Relaxed structures: F-43m CdSe(111)A on P63/mmc MoSe2(0001)

4 cells of CdSe(111)A on 7 of MoSe2(0001), with [01-1] along [5-4-10]; the film is strained by +1.3% and +1.3% in the plane and −1.1% along its normal. The learned potential PET-MAD placed the film on the substrate, for up to three pairs of terminations. DFT then relaxed up to 6 Å on each side of the interface, with the rest of the substrate held and the rest of the film rigid, and the same atoms of each slab alone.

The interface (28 Cd, 28 Mo and 84 Se atoms), relaxed in r2SCAN+rVV10:
140
Lattice="-1.655 8.5995 0 -6.6199 -5.733 0 0 0 64" pbc="T T F"
Se -6.615 -1.911 7.498
Se -3.305 -1.911 7.498
Se -4.96 0.955 7.498
Se -1.65 0.955 7.498
Se -6.615 3.822 7.498
Se -3.305 3.822 7.498
Se -1.65 6.688 7.498
Mo -6.617 -3.823 9.152
Mo -4.962 -0.956 9.152
Mo -1.652 -0.956 9.152
Mo -6.617 1.91 9.152
Mo -3.307 1.91 9.152
Mo -4.962 4.777 9.152
Mo -1.652 4.777 9.152
Se -6.617 -1.912 10.801
Se -3.307 -1.912 10.801
Se -4.962 0.954 10.801
Se -1.653 0.954 10.801
Se -6.617 3.821 10.801
Se -3.308 3.821 10.801
Se -1.653 6.687 10.801
Se -6.62 -3.822 14.086
Se -4.965 -0.955 14.086
Se -1.655 -0.956 14.086
Se -6.62 1.911 14.086
Se -3.31 1.911 14.086
Se -4.965 4.777 14.086
Se -1.655 4.777 14.086
Mo -6.62 -1.911 15.745
Mo -3.31 -1.911 15.745
Mo -4.965 0.956 15.745
Mo -1.655 0.955 15.745
Mo -6.62 3.822 15.745
Mo -3.31 3.822 15.745
Mo -1.655 6.689 15.745
Se -6.62 -3.822 17.405
Se -4.965 -0.955 17.405
Se -1.655 -0.956 17.405
Se -6.62 1.911 17.405
Se -3.31 1.911 17.405
Se -4.965 4.777 17.405
Se -1.655 4.777 17.405
Se -6.62 -1.911 20.649
Se -3.31 -1.911 20.649
Se -4.965 0.956 20.649
Se -1.655 0.955 20.649
Se -6.62 3.822 20.649
Se -3.31 3.822 20.649
Se -1.655 6.689 20.649
Mo -6.62 -3.822 22.308
Mo -4.965 -0.955 22.308
Mo -1.655 -0.956 22.308
Mo -6.62 1.911 22.308
Mo -3.31 1.911 22.308
Mo -4.965 4.777 22.308
Mo -1.655 4.777 22.308
Se -6.62 -1.911 23.968
Se -3.31 -1.911 23.968
Se -4.965 0.956 23.968
Se -1.655 0.955 23.968
Se -6.62 3.822 23.968
Se -3.31 3.822 23.968
Se -1.655 6.689 23.968
Se -4.939 -2.909 27.205
Se -6.596 -0.027 27.185
Se -3.285 -0.024 27.2
Se -8.252 2.839 27.2
Se -4.926 2.848 27.206
Se -1.628 2.839 27.201
Se -3.299 5.714 27.206
Mo -4.95 -0.992 28.839
Mo -6.582 1.879 28.84
Mo -1.632 4.762 28.84
Mo -6.597 -3.855 28.863
Mo -1.633 -0.977 28.862
Mo -3.279 1.884 28.863
Mo -4.94 4.75 28.872
Se -4.946 -2.892 30.523
Se -6.594 -0.027 30.505
Se -3.31 -0.039 30.496
Se -8.226 2.824 30.497
Se -4.938 2.833 30.523
Se -1.627 2.868 30.497
Se -3.28 5.711 30.522
Se -1.63 0.926 33.016
Cd -5.969 -4.341 34.418
Cd -2.368 -1.281 34.416
Cd -3.175 2.668 34.418
Se -4.939 4.751 34.996
Cd -6.597 -0.032 35.339
Se -4.12 0.425 35.565
Se -0.822 3.331 35.57
Se -1.604 7.623 35.564
Cd -4.941 4.74 37.816
Cd -4.116 0.441 38.184
Cd -0.802 3.31 38.188
Cd -1.63 7.605 38.184
Se -4.94 -1.945 38.924
Se -1.63 0.921 38.924
Se -5.768 2.354 38.924
Se -2.458 5.221 38.924
Cd -4.94 -1.946 41.575
Cd -1.63 0.921 41.575
Cd -5.768 2.354 41.575
Cd -2.458 5.22 41.575
Se -5.768 -4.334 42.412
Se -2.458 -1.468 42.412
Se -6.595 -0.034 42.412
Se -3.285 2.832 42.412
Cd -5.767 -4.335 45.063
Cd -2.457 -1.468 45.063
Cd -6.595 -0.035 45.063
Cd -3.285 2.832 45.063
Se -4.113 0.443 45.9
Se -0.803 3.31 45.9
Se -4.94 4.743 45.9
Se -1.63 7.61 45.9
Cd -4.112 0.443 48.551
Cd -0.802 3.309 48.551
Cd -4.94 4.742 48.551
Cd -1.63 7.609 48.551
Se -4.94 -1.945 49.388
Se -1.63 0.921 49.388
Se -5.768 2.354 49.388
Se -2.458 5.221 49.388
Cd -4.938 -1.949 52.025
Cd -1.637 0.929 52.045
Cd -5.748 2.354 52.044
Cd -2.461 5.202 52.045
Se -3.282 2.828 52.845
Se -5.768 -4.349 52.889
Se -2.445 -1.47 52.887
Se -6.6 -0.029 52.889
Cd -5.587 -3.84 55.479
Cd -2.965 -1.57 55.479
Cd -6.244 -0.43 55.479
Cd -3.276 2.833 55.508
Se -4.085 0.496 56.533
Se -0.848 3.299 56.533
Se -4.896 4.698 56.539

The strained slab of F-43m CdSe(111)A alone (28 Cd and 28 Se atoms), relaxed in r2SCAN+rVV10:
56
Lattice="-1.655 8.5995 0 -6.6199 -5.733 0 0 0 38.4" pbc="T T F"
Se -1.63 0.919 7.341
Cd -6.036 -4.385 8.895
Cd -2.369 -1.21 8.893
Cd -3.106 2.624 8.894
Se -4.939 4.746 9.478
Cd -6.598 -0.036 9.937
Se -4.118 0.444 10.086
Se -0.803 3.311 10.094
Se -1.628 7.61 10.088
Cd -4.942 4.738 12.278
Cd -4.114 0.439 12.71
Cd -0.803 3.307 12.716
Cd -1.631 7.605 12.712
Se -4.941 -1.947 13.436
Se -1.631 0.919 13.436
Se -5.768 2.352 13.436
Se -2.458 5.219 13.436
Cd -4.94 -1.948 16.087
Cd -1.631 0.919 16.087
Cd -5.768 2.352 16.087
Cd -2.458 5.218 16.087
Se -5.768 -4.336 16.924
Se -2.458 -1.47 16.924
Se -6.596 -0.036 16.924
Se -3.286 2.83 16.924
Cd -5.768 -4.337 19.575
Cd -2.458 -1.47 19.575
Cd -6.595 -0.037 19.575
Cd -3.285 2.83 19.575
Se -4.113 0.441 20.412
Se -0.803 3.308 20.412
Se -4.941 4.741 20.412
Se -1.631 7.608 20.412
Cd -4.113 0.441 23.063
Cd -0.803 3.307 23.063
Cd -4.941 4.741 23.063
Cd -1.631 7.607 23.063
Se -4.941 -1.947 23.9
Se -1.631 0.919 23.9
Se -5.768 2.352 23.9
Se -2.458 5.219 23.9
Cd -4.939 -1.951 26.537
Cd -1.638 0.927 26.557
Cd -5.748 2.352 26.556
Cd -2.462 5.2 26.557
Se -5.768 -4.351 27.401
Se -2.446 -1.471 27.399
Se -6.6 -0.031 27.401
Se -3.282 2.826 27.357
Cd -5.588 -3.842 29.991
Cd -2.966 -1.572 29.991
Cd -6.245 -0.432 29.991
Cd -3.276 2.831 30.02
Se -4.085 0.494 31.045
Se -0.848 3.297 31.045
Se -4.896 4.696 31.051
